Relaxed structures from a DFT study of As substituting for Si at the Σ7 (321)[-111] symmetric tilt grain boundary in diamond-cubic Si

They can include metastable forms and reference structures, such as a clean host or a free molecule. Learned potentials proposed many of the starting structures, and made any amorphous part.

A periodic cell (AsSi251, charge +1), relaxed in r2SCAN:
252
Lattice="12.5729 -5.8805 0 3.1432 11.7609 0 0 0 30.6674" pbc="T T T"
Si 6.677 -1.772 0.155
Si 3.534 4.11 0.154
Si 12.961 4.11 0.154
Si 5.877 0.254 0.95
Si 2.727 6.131 0.954
Si 12.163 6.135 0.95
Si 3.557 0.433 1.093
Si 12.981 0.431 1.09
Si 9.842 6.311 1.088
Si 13.005 -3.334 1.228
Si 9.863 2.547 1.226
Si 6.724 8.433 1.223
Si 2.767 2.531 1.681
Si 12.198 2.528 1.682
Si 9.058 8.406 1.683
Si 9.784 -1.375 2.039
Si 6.649 4.506 2.03
Si 3.502 10.39 2.032
Si 12.119 -1.381 2.203
Si 8.98 4.5 2.205
Si 5.833 10.382 2.205
Si 12.248 -5.076 2.729
Si 9.11 0.806 2.729
Si 5.972 6.686 2.721
Si 6.785 0.817 2.986
Si 3.648 6.719 2.983
Si 13.066 6.703 2.987
Si 9.038 -2.966 3.617
Si 5.906 2.915 3.607
Si 2.747 8.804 3.61
Si 6.689 -2.933 3.808
Si 3.562 2.928 3.808
Si 12.974 2.952 3.805
Si 3.555 -0.887 4.363
Si 12.963 -0.886 4.374
Si 5.924 -0.825 4.443
Si 2.767 5.039 4.384
Si 9.837 4.994 4.366
Si 12.208 5.059 4.443
Si 0.426 1.215 4.993
Si 9.851 1.221 4.995
Si 6.716 7.117 4.982
Si 2.763 1.198 5.154
Si 12.193 1.212 5.15
Si 9.059 7.083 5.159
Si 12.209 -2.584 5.803
Si 9.848 -2.531 5.785
Si 6.711 3.331 5.78
Si 9.077 3.311 5.807
Si 3.576 9.238 5.769
Si 5.935 9.194 5.809
Si 9.067 -0.437 6.517
Si 5.989 5.446 6.516
Si 15.348 5.443 6.521
Si 6.708 -0.417 6.602
As 3.562 5.467 6.603
Si 12.989 5.468 6.601
Si 9.061 -4.183 7.278
Si 3.571 1.629 7.318
Si 12.97 1.636 7.327
Si 5.925 1.692 7.284
Si 9.848 7.525 7.329
Si 2.75 7.635 7.294
Si 5.928 -2.115 8.03
Si 12.978 -2.145 7.988
Si 9.856 3.727 7.994
Si 12.213 3.77 8.03
Si 6.717 9.617 7.993
Si 2.759 3.721 8.071
Si 0.421 -0.043 8.729
Si 9.845 -0.044 8.731
Si 6.71 5.843 8.749
Si 2.781 -0.06 8.764
Si 12.207 -0.061 8.768
Si 9.077 5.818 8.756
Si 9.846 -3.755 9.447
Si 12.207 -3.831 9.44
Si 9.066 2.052 9.439
Si 5.926 7.943 9.439
Si 6.707 2.12 9.453
Si 3.569 8 9.464
Si 6.703 -1.681 10.211
Si 3.569 4.211 10.225
Si 12.987 4.2 10.211
Si 9.053 -1.685 10.259
Si 5.918 4.191 10.264
Si 2.763 10.08 10.256
Si 3.584 0.357 10.939
Si 13.007 0.358 10.943
Si 5.942 0.459 10.913
Si 9.867 6.238 10.937
Si 2.791 6.344 10.919
Si 12.228 6.342 10.908
Si 12.98 -3.421 11.611
Si 2.776 2.457 11.59
Si 9.837 2.457 11.612
Si 12.207 2.462 11.593
Si 6.697 8.339 11.615
Si 9.067 8.341 11.591
Si 12.158 -1.343 12.355
Si 9.02 4.538 12.353
Si 5.874 10.419 12.353
Si 9.833 -1.27 12.489
Si 6.695 4.612 12.494
Si 3.549 10.489 12.487
Si 6.733 0.923 13.091
Si 3.591 6.806 13.095
Si 13.017 6.804 13.088
Si 12.232 -5.025 13.177
Si 9.091 0.857 13.18
Si 5.948 6.738 13.181
Si 6.852 -3.002 13.689
Si 3.711 2.882 13.687
Si 13.138 2.879 13.69
Si 9.135 -2.905 14.064
Si 5.993 2.975 14.064
Si 2.848 8.858 14.065
Si 5.907 -0.947 14.184
Si 2.761 4.935 14.184
Si 12.193 4.935 14.184
Si 3.637 -1.656 14.464
Si 13.065 -1.658 14.465
Si 9.923 4.223 14.465
Si 13.015 -3.963 15.171
Si 9.872 1.919 15.173
Si 6.73 7.801 15.173
Si 2.751 1.772 15.49
Si 12.181 1.772 15.494
Si 9.039 7.653 15.494
Si 3.55 -0.251 16.292
Si 12.979 -0.253 16.293
Si 9.836 5.628 16.293
Si 5.872 -0.428 16.427
Si 2.728 5.453 16.427
Si 12.158 5.453 16.427
Si 8.99 -2.547 16.573
Si 5.847 3.334 16.573
Si 2.704 9.215 16.574
Si 6.654 -2.525 17.023
Si 3.51 3.356 17.021
Si 12.94 3.356 17.023
Si 12.21 -4.506 17.377
Si 9.067 1.375 17.378
Si 5.923 7.256 17.378
Si 9.878 -4.5 17.546
Si 6.735 1.381 17.546
Si 3.592 7.261 17.546
Si 9.748 -0.803 18.071
Si 6.605 5.078 18.071
Si 3.462 10.959 18.071
Si 2.644 -0.821 18.327
Si 12.073 -0.822 18.328
Si 8.93 5.059 18.328
Si 12.958 -2.916 18.954
Si 9.815 2.965 18.954
Si 6.672 8.846 18.954
Si 2.732 2.933 19.146
Si 12.162 2.933 19.147
Si 9.018 8.813 19.147
Si 5.874 0.887 19.707
Si 2.73 6.767 19.708
Si 12.16 6.767 19.707
Si 3.504 0.826 19.779
Si 12.933 0.826 19.78
Si 9.79 6.706 19.779
Si 8.996 -1.222 20.334
Si 5.852 4.659 20.334
Si 15.282 4.659 20.335
Si 6.657 -1.205 20.49
Si 3.513 4.676 20.489
Si 12.943 4.676 20.49
Si 12.145 -3.35 21.123
Si 9.784 -3.305 21.14
Si 9.001 2.531 21.123
Si 6.641 2.575 21.14
Si 5.858 8.412 21.123
Si 3.498 8.456 21.14
Si 0.361 0.438 21.85
Si 9.791 0.439 21.849
Si 6.648 6.319 21.849
Si 2.72 0.414 21.938
Si 12.149 0.414 21.939
Si 9.006 6.294 21.938
Si 12.94 -1.696 22.609
Si 9.796 4.185 22.609
Si 6.653 10.066 22.61
Si 5.865 -1.642 22.662
Si 2.722 4.238 22.662
Si 12.152 4.238 22.662
Si 9.001 -3.73 23.326
Si 5.857 2.15 23.325
Si 2.714 8.03 23.326
Si 3.503 2.117 23.359
Si 12.933 2.117 23.359
Si 9.79 7.997 23.359
Si 9.006 0.043 24.061
Si 6.645 0.063 24.088
Si 3.502 5.944 24.088
Si 5.862 5.924 24.061
Si 12.931 5.944 24.088
Si 15.292 5.923 24.063
Si 9.794 -2.051 24.765
Si 12.152 -2.122 24.779
Si 6.651 3.829 24.764
Si 9.009 3.758 24.779
Si 5.866 9.639 24.78
Si 3.508 9.709 24.766
Si 2.724 1.682 25.539
Si 12.154 1.681 25.539
Si 9.011 7.562 25.539
Si 12.948 -4.194 25.585
Si 9.805 1.687 25.584
Si 6.662 7.567 25.584
Si 3.488 -0.458 26.238
Si 12.917 -0.459 26.236
Si 9.774 5.421 26.236
Si 5.845 -0.356 26.265
Si 2.702 5.524 26.265
Si 12.132 5.524 26.265
Si 6.65 -2.458 26.917
Si 9.02 -2.456 26.938
Si 3.506 3.422 26.917
Si 5.876 3.424 26.937
Si 12.936 3.422 26.918
Si 2.733 9.303 26.939
Si 9.839 -4.537 27.679
Si 6.696 1.343 27.678
Si 3.553 7.222 27.682
Si 12.164 -4.61 27.815
Si 9.021 1.27 27.814
Si 5.879 7.151 27.814
Si 2.695 -0.919 28.418
Si 12.124 -0.921 28.416
Si 8.983 4.959 28.416
Si 9.767 -0.854 28.506
Si 6.625 5.027 28.504
Si 3.48 10.907 28.506
Si 2.575 3.005 29.016
Si 12.007 3.003 29.015
Si 8.864 8.884 29.015
Si 12.866 -2.974 29.387
Si 9.723 2.906 29.386
Si 6.581 8.788 29.384
Si 12.951 0.947 29.513
Si 3.52 0.95 29.516
Si 9.807 6.828 29.512
Si 5.791 1.659 29.789
Si 2.648 7.541 29.794
Si 12.078 7.54 29.79
Si 8.986 -1.917 30.498
Si 5.842 3.964 30.494
Si 2.697 9.845 30.497

A periodic cell (AsSi251, charge +1), relaxed in r2SCAN:
252
Lattice="12.5729 -5.8805 0 3.1432 11.7609 0 0 0 30.6674" pbc="T T T"
Si 6.675 -1.771 0.155
Si 3.532 4.109 0.155
Si 12.964 4.111 0.157
Si 5.876 0.254 0.949
Si 2.734 6.135 0.95
Si 12.163 6.137 0.953
Si 3.555 0.431 1.089
Si 12.986 0.431 1.089
Si 9.842 6.312 1.09
Si 13.009 -3.332 1.227
Si 9.866 2.551 1.227
Si 6.721 8.429 1.229
Si 2.771 2.527 1.683
Si 12.201 2.526 1.682
Si 9.057 8.408 1.682
Si 9.79 -1.373 2.034
Si 6.644 4.509 2.034
Si 3.503 10.388 2.037
Si 12.121 -1.38 2.202
Si 8.976 4.502 2.204
Si 5.836 10.382 2.207
Si 12.253 -5.074 2.729
Si 9.104 0.804 2.723
Si 5.965 6.687 2.729
Si 6.78 0.825 2.986
Si 3.64 6.704 2.986
Si 13.071 6.706 2.989
Si 9.037 -2.959 3.611
Si 5.896 2.919 3.611
Si 2.756 8.798 3.614
Si 6.692 -2.933 3.807
Si 3.549 2.949 3.806
Si 12.982 2.953 3.804
Si 3.551 -0.885 4.37
Si 12.986 -0.885 4.361
Si 5.925 -0.824 4.436
Si 9.839 4.998 4.364
Si 2.782 5.058 4.439
Si 12.209 5.058 4.439
Si 0.431 1.218 4.992
Si 9.867 1.239 4.983
Si 6.713 7.103 4.993
Si 12.204 1.205 5.145
Si 2.771 1.207 5.152
Si 9.053 7.086 5.151
Si 12.223 -2.574 5.795
Si 9.864 -2.547 5.785
Si 9.066 3.312 5.798
Si 6.706 3.354 5.78
Si 3.566 9.231 5.783
Si 5.928 9.186 5.803
Si 9.039 -0.448 6.45
Si 5.922 5.446 6.513
Si 15.355 5.444 6.513
Si 6.684 -0.412 6.608
Si 3.562 5.468 6.598
Si 12.997 5.467 6.596
Si 9.054 -4.189 7.273
Si 3.552 1.643 7.327
Si 5.91 1.706 7.27
Si 12.991 1.659 7.313
Si 9.843 7.516 7.323
Si 2.779 7.576 7.277
Si 12.997 -2.168 7.984
Si 5.917 -2.126 8.024
Si 9.864 3.736 7.976
Si 2.783 3.771 8.027
Si 12.216 3.773 8.03
Si 6.705 9.61 7.99
Si 0.422 -0.047 8.726
As 9.849 -0.043 8.727
Si 6.704 5.837 8.726
Si 2.784 -0.062 8.758
Si 12.277 -0.061 8.757
Si 9.064 5.816 8.76
Si 9.856 -3.771 9.436
Si 12.213 -3.834 9.441
Si 6.684 2.116 9.445
Si 5.92 7.932 9.435
Si 3.56 8.005 9.447
Si 9.045 2.108 9.459
Si 6.683 -1.676 10.203
Si 3.559 4.196 10.208
Si 12.995 4.207 10.208
Si 9.03 -1.734 10.296
Si 5.911 4.2 10.257
Si 2.771 10.077 10.258
Si 3.576 0.356 10.936
Si 5.935 0.462 10.918
Si 9.868 6.236 10.934
Si 2.803 6.339 10.905
Si 12.225 6.344 10.915
Si 13.012 0.361 10.955
Si 12.985 -3.427 11.613
Si 2.782 2.46 11.592
Si 9.85 2.452 11.628
Si 12.217 2.47 11.594
Si 6.694 8.34 11.607
Si 9.067 8.337 11.593
Si 9.014 4.539 12.35
Si 12.166 -1.349 12.357
Si 5.875 10.418 12.354
Si 9.844 -1.264 12.505
Si 6.689 4.609 12.488
Si 3.55 10.49 12.488
Si 6.727 0.924 13.095
Si 3.588 6.803 13.088
Si 13.022 6.802 13.091
Si 12.237 -5.026 13.182
Si 9.085 0.857 13.19
Si 5.949 6.738 13.176
Si 6.851 -3.002 13.69
Si 3.709 2.878 13.69
Si 13.143 2.879 13.694
Si 9.132 -2.911 14.066
Si 5.991 2.978 14.067
Si 2.853 8.856 14.065
Si 5.905 -0.948 14.187
Si 2.765 4.934 14.185
Si 12.194 4.933 14.184
Si 3.635 -1.658 14.465
Si 13.069 -1.659 14.47
Si 9.926 4.222 14.461
Si 13.017 -3.963 15.175
Si 9.875 1.921 15.178
Si 6.727 7.799 15.172
Si 2.753 1.771 15.495
Si 12.184 1.771 15.496
Si 9.036 7.652 15.494
Si 3.549 -0.254 16.294
Si 12.981 -0.253 16.296
Si 9.834 5.627 16.291
Si 5.871 -0.428 16.429
Si 2.73 5.453 16.428
Si 12.157 5.451 16.427
Si 8.989 -2.546 16.577
Si 5.847 3.334 16.575
Si 2.704 9.214 16.575
Si 6.652 -2.526 17.024
Si 3.51 3.355 17.025
Si 12.941 3.356 17.025
Si 12.21 -4.506 17.379
Si 9.066 1.375 17.381
Si 5.923 7.255 17.378
Si 9.878 -4.501 17.546
Si 6.734 1.38 17.548
Si 3.592 7.261 17.548
Si 9.749 -0.802 18.073
Si 6.604 5.078 18.073
Si 3.462 10.958 18.073
Si 2.643 -0.822 18.329
Si 12.073 -0.822 18.331
Si 8.93 5.058 18.328
Si 12.958 -2.916 18.956
Si 9.815 2.966 18.956
Si 6.671 8.845 18.955
Si 2.732 2.933 19.149
Si 12.162 2.933 19.149
Si 9.018 8.813 19.149
Si 5.873 0.886 19.709
Si 2.73 6.767 19.709
Si 12.16 6.767 19.709
Si 3.503 0.825 19.781
Si 12.934 0.826 19.782
Si 9.79 6.706 19.78
Si 8.995 -1.222 20.337
Si 5.852 4.658 20.336
Si 15.282 4.659 20.336
Si 6.656 -1.205 20.491
Si 3.513 4.676 20.492
Si 12.943 4.676 20.492
Si 9.784 -3.305 21.141
Si 12.144 -3.35 21.125
Si 9.001 2.531 21.125
Si 6.641 2.575 21.141
Si 5.858 8.411 21.124
Si 3.498 8.456 21.142
Si 0.361 0.439 21.851
Si 2.719 0.414 21.94
Si 9.791 0.439 21.851
Si 12.149 0.414 21.941
Si 6.647 6.319 21.851
Si 9.006 6.294 21.939
Si 12.939 -1.695 22.611
Si 9.796 4.185 22.611
Si 6.653 10.065 22.61
Si 5.865 -1.643 22.663
Si 2.722 4.238 22.664
Si 12.152 4.238 22.663
Si 9 -3.73 23.327
Si 5.857 2.15 23.327
Si 2.714 8.031 23.327
Si 3.503 2.117 23.361
Si 12.933 2.117 23.361
Si 9.79 7.997 23.36
Si 9.005 0.043 24.063
Si 6.644 0.063 24.089
Si 3.501 5.944 24.09
Si 5.862 5.924 24.063
Si 12.931 5.944 24.089
Si 15.292 5.924 24.063
Si 9.794 -2.051 24.766
Si 12.152 -2.122 24.78
Si 6.651 3.829 24.766
Si 9.009 3.759 24.78
Si 5.866 9.639 24.78
Si 3.508 9.71 24.766
Si 2.724 1.682 25.54
Si 12.154 1.682 25.541
Si 9.01 7.562 25.54
Si 12.948 -4.194 25.586
Si 9.805 1.687 25.586
Si 6.661 7.567 25.586
Si 3.487 -0.459 26.238
Si 12.917 -0.458 26.238
Si 9.774 5.422 26.238
Si 5.845 -0.357 26.266
Si 2.702 5.524 26.266
Si 12.131 5.524 26.266
Si 6.649 -2.458 26.918
Si 9.019 -2.456 26.939
Si 3.506 3.423 26.918
Si 5.876 3.425 26.939
Si 12.935 3.423 26.919
Si 2.733 9.305 26.939
Si 9.839 -4.537 27.68
Si 6.696 1.344 27.68
Si 3.553 7.224 27.68
Si 12.165 -4.61 27.815
Si 9.021 1.271 27.815
Si 5.878 7.152 27.815
Si 2.695 -0.921 28.417
Si 12.125 -0.92 28.417
Si 8.981 4.96 28.417
Si 9.767 -0.854 28.506
Si 6.623 5.027 28.506
Si 3.48 10.907 28.507
Si 2.576 3.003 29.016
Si 12.006 3.006 29.017
Si 8.863 8.884 29.016
Si 12.866 -2.973 29.387
Si 9.723 2.907 29.386
Si 6.58 8.787 29.388
Si 3.52 0.948 29.513
Si 12.95 0.949 29.513
Si 9.807 6.828 29.514
Si 5.791 1.66 29.79
Si 2.648 7.54 29.791
Si 12.078 7.54 29.791
Si 8.983 -1.917 30.496
Si 5.841 3.964 30.497
Si 2.699 9.844 30.498

A periodic cell (AsSi251, charge +1), relaxed in r2SCAN:
252
Lattice="12.5729 -5.8805 0 3.1432 11.7609 0 0 0 30.6674" pbc="T T T"
Si 6.675 -1.771 0.154
Si 3.534 4.113 0.157
Si 12.962 4.109 0.153
Si 12.161 6.134 0.947
Si 5.878 0.255 0.95
Si 2.733 6.139 0.953
Si 3.558 0.431 1.088
Si 12.986 0.431 1.089
Si 9.84 6.311 1.09
Si 13.012 -3.326 1.226
Si 9.862 2.548 1.227
Si 6.723 8.427 1.225
Si 2.773 2.526 1.682
Si 12.198 2.526 1.679
Si 9.058 8.408 1.683
Si 9.786 -1.371 2.033
Si 6.643 4.507 2.039
Si 3.508 10.387 2.026
Si 12.118 -1.378 2.203
Si 8.977 4.501 2.207
Si 5.838 10.381 2.202
Si 12.244 -5.08 2.714
Si 9.108 0.807 2.73
Si 5.967 6.688 2.73
Si 6.783 0.823 2.986
Si 3.643 6.702 2.992
Si 13.065 6.71 2.984
Si 9.038 -2.959 3.612
Si 5.898 2.916 3.618
Si 2.744 8.803 3.6
Si 6.691 -2.931 3.806
Si 12.973 2.94 3.806
Si 3.547 2.952 3.805
Si 3.559 -0.887 4.36
Si 12.983 -0.887 4.362
Si 5.929 -0.822 4.443
Si 9.831 4.997 4.372
Si 2.779 5.058 4.444
Si 12.208 5.053 4.424
Si 9.856 1.222 4.994
Si 0.458 1.272 4.958
Si 6.714 7.099 4.995
Si 2.791 1.201 5.161
Si 12.194 1.2 5.155
Si 9.056 7.092 5.155
Si 12.207 -2.56 5.816
Si 9.848 -2.524 5.779
Si 9.073 3.306 5.805
Si 6.711 3.351 5.785
Si 3.588 9.176 5.767
Si 5.949 9.194 5.808
Si 9.065 -0.432 6.518
Si 5.927 5.444 6.518
As 15.353 5.445 6.52
Si 6.707 -0.412 6.603
Si 3.569 5.469 6.6
Si 12.928 5.467 6.604
Si 9.062 -4.163 7.284
Si 12.986 1.635 7.325
Si 3.569 1.654 7.332
Si 5.925 1.699 7.278
Si 9.845 7.519 7.328
Si 2.767 7.572 7.293
Si 5.933 -2.114 8.029
Si 13.006 -2.143 7.995
Si 9.852 3.734 7.991
Si 12.211 3.75 8.043
Si 2.785 3.773 8.032
Si 6.72 9.604 7.998
Si 9.849 -0.042 8.731
Si 6.709 5.836 8.731
Si 2.804 -0.062 8.752
Si 12.21 -0.061 8.764
Si 0.443 -0.03 8.797
Si 9.071 5.819 8.762
Si 12.196 -3.809 9.437
Si 6.706 2.125 9.449
Si 9.066 2.053 9.438
Si 5.925 7.929 9.441
Si 9.84 -3.756 9.458
Si 3.568 7.997 9.455
Si 6.702 -1.681 10.211
Si 3.563 4.201 10.212
Si 12.984 4.201 10.219
Si 9.051 -1.68 10.261
Si 5.913 4.196 10.259
Si 2.758 10.057 10.271
Si 3.581 0.358 10.942
Si 13.012 0.356 10.939
Si 5.942 0.461 10.907
Si 9.865 6.237 10.94
Si 2.796 6.338 10.915
Si 12.223 6.341 10.916
Si 12.985 -3.428 11.614
Si 2.781 2.461 11.591
Si 9.836 2.457 11.611
Si 12.206 2.456 11.595
Si 6.697 8.336 11.613
Si 9.067 8.341 11.592
Si 12.159 -1.345 12.351
Si 9.017 4.537 12.354
Si 5.877 10.416 12.354
Si 9.834 -1.27 12.49
Si 6.692 4.61 12.489
Si 3.553 10.492 12.495
Si 6.73 0.922 13.089
Si 3.591 6.803 13.091
Si 13.018 6.804 13.094
Si 12.232 -5.025 13.182
Si 9.089 0.856 13.179
Si 5.948 6.735 13.181
Si 6.852 -3.002 13.69
Si 3.71 2.877 13.69
Si 13.138 2.878 13.69
Si 9.134 -2.904 14.065
Si 5.992 2.975 14.063
Si 2.848 8.853 14.065
Si 5.906 -0.947 14.185
Si 2.763 4.932 14.184
Si 12.192 4.933 14.185
Si 3.637 -1.658 14.466
Si 13.067 -1.659 14.462
Si 9.922 4.223 14.465
Si 13.017 -3.962 15.173
Si 9.87 1.919 15.172
Si 6.729 7.799 15.173
Si 2.752 1.771 15.494
Si 12.18 1.771 15.494
Si 9.038 7.652 15.494
Si 3.549 -0.253 16.293
Si 12.978 -0.253 16.291
Si 9.835 5.628 16.293
Si 5.871 -0.428 16.427
Si 2.727 5.452 16.426
Si 12.157 5.452 16.428
Si 8.99 -2.547 16.574
Si 5.846 3.333 16.573
Si 2.703 9.214 16.574
Si 6.653 -2.525 17.024
Si 3.51 3.355 17.023
Si 12.939 3.355 17.023
Si 12.209 -4.506 17.377
Si 9.066 1.374 17.378
Si 5.923 7.255 17.378
Si 9.878 -4.5 17.546
Si 6.734 1.38 17.546
Si 3.591 7.26 17.545
Si 9.748 -0.803 18.071
Si 6.604 5.077 18.071
Si 3.461 10.958 18.071
Si 2.643 -0.822 18.328
Si 12.073 -0.822 18.327
Si 8.929 5.058 18.328
Si 12.958 -2.916 18.954
Si 9.814 2.965 18.954
Si 6.671 8.845 18.954
Si 2.731 2.933 19.147
Si 12.161 2.932 19.147
Si 9.018 8.813 19.148
Si 5.873 0.886 19.708
Si 2.73 6.767 19.707
Si 12.159 6.767 19.707
Si 3.503 0.825 19.78
Si 12.933 0.825 19.779
Si 9.79 6.706 19.779
Si 8.995 -1.222 20.334
Si 5.852 4.658 20.334
Si 15.282 4.658 20.334
Si 6.656 -1.205 20.49
Si 3.513 4.676 20.49
Si 12.943 4.675 20.49
Si 9.784 -3.305 21.14
Si 12.144 -3.35 21.122
Si 9.001 2.531 21.123
Si 6.64 2.575 21.14
Si 5.857 8.411 21.123
Si 3.497 8.456 21.139
Si 0.361 0.438 21.849
Si 9.79 0.438 21.849
Si 6.647 6.319 21.849
Si 2.719 0.414 21.939
Si 12.149 0.414 21.938
Si 9.005 6.294 21.938
Si 12.939 -1.696 22.609
Si 9.796 4.185 22.609
Si 6.653 10.065 22.609
Si 5.865 -1.643 22.662
Si 2.721 4.238 22.662
Si 12.151 4.238 22.662
Si 9 -3.731 23.325
Si 5.857 2.15 23.326
Si 2.713 8.03 23.325
Si 3.503 2.117 23.359
Si 12.933 2.116 23.359
Si 9.789 7.997 23.359
Si 9.005 0.043 24.061
Si 6.644 0.063 24.088
Si 3.501 5.944 24.087
Si 5.862 5.924 24.061
Si 12.93 5.944 24.087
Si 15.291 5.923 24.061
Si 9.794 -2.051 24.764
Si 12.152 -2.122 24.778
Si 6.65 3.829 24.765
Si 9.008 3.758 24.779
Si 5.866 9.639 24.779
Si 3.507 9.71 24.764
Si 2.724 1.682 25.539
Si 12.153 1.681 25.538
Si 9.01 7.562 25.539
Si 12.948 -4.193 25.583
Si 9.804 1.687 25.584
Si 6.661 7.567 25.584
Si 3.487 -0.459 26.236
Si 12.917 -0.459 26.236
Si 9.773 5.421 26.236
Si 5.845 -0.356 26.265
Si 2.701 5.524 26.264
Si 12.131 5.524 26.264
Si 6.649 -2.458 26.917
Si 9.019 -2.456 26.937
Si 3.506 3.423 26.918
Si 5.876 3.425 26.938
Si 12.935 3.422 26.916
Si 2.733 9.304 26.937
Si 9.838 -4.537 27.678
Si 6.695 1.344 27.679
Si 3.553 7.224 27.678
Si 12.164 -4.61 27.812
Si 9.02 1.271 27.814
Si 5.878 7.151 27.813
Si 2.696 -0.92 28.416
Si 12.123 -0.92 28.416
Si 8.981 4.959 28.416
Si 9.765 -0.854 28.505
Si 6.623 5.027 28.506
Si 3.481 10.908 28.502
Si 2.577 3.006 29.017
Si 12.005 3.003 29.014
Si 8.863 8.884 29.015
Si 12.866 -2.973 29.383
Si 9.722 2.907 29.386
Si 6.58 8.788 29.385
Si 3.521 0.95 29.512
Si 12.951 0.947 29.513
Si 9.807 6.828 29.514
Si 5.791 1.66 29.79
Si 2.649 7.539 29.788
Si 12.077 7.541 29.789
Si 8.983 -1.916 30.496
Si 5.843 3.965 30.498
Si 2.696 9.844 30.491
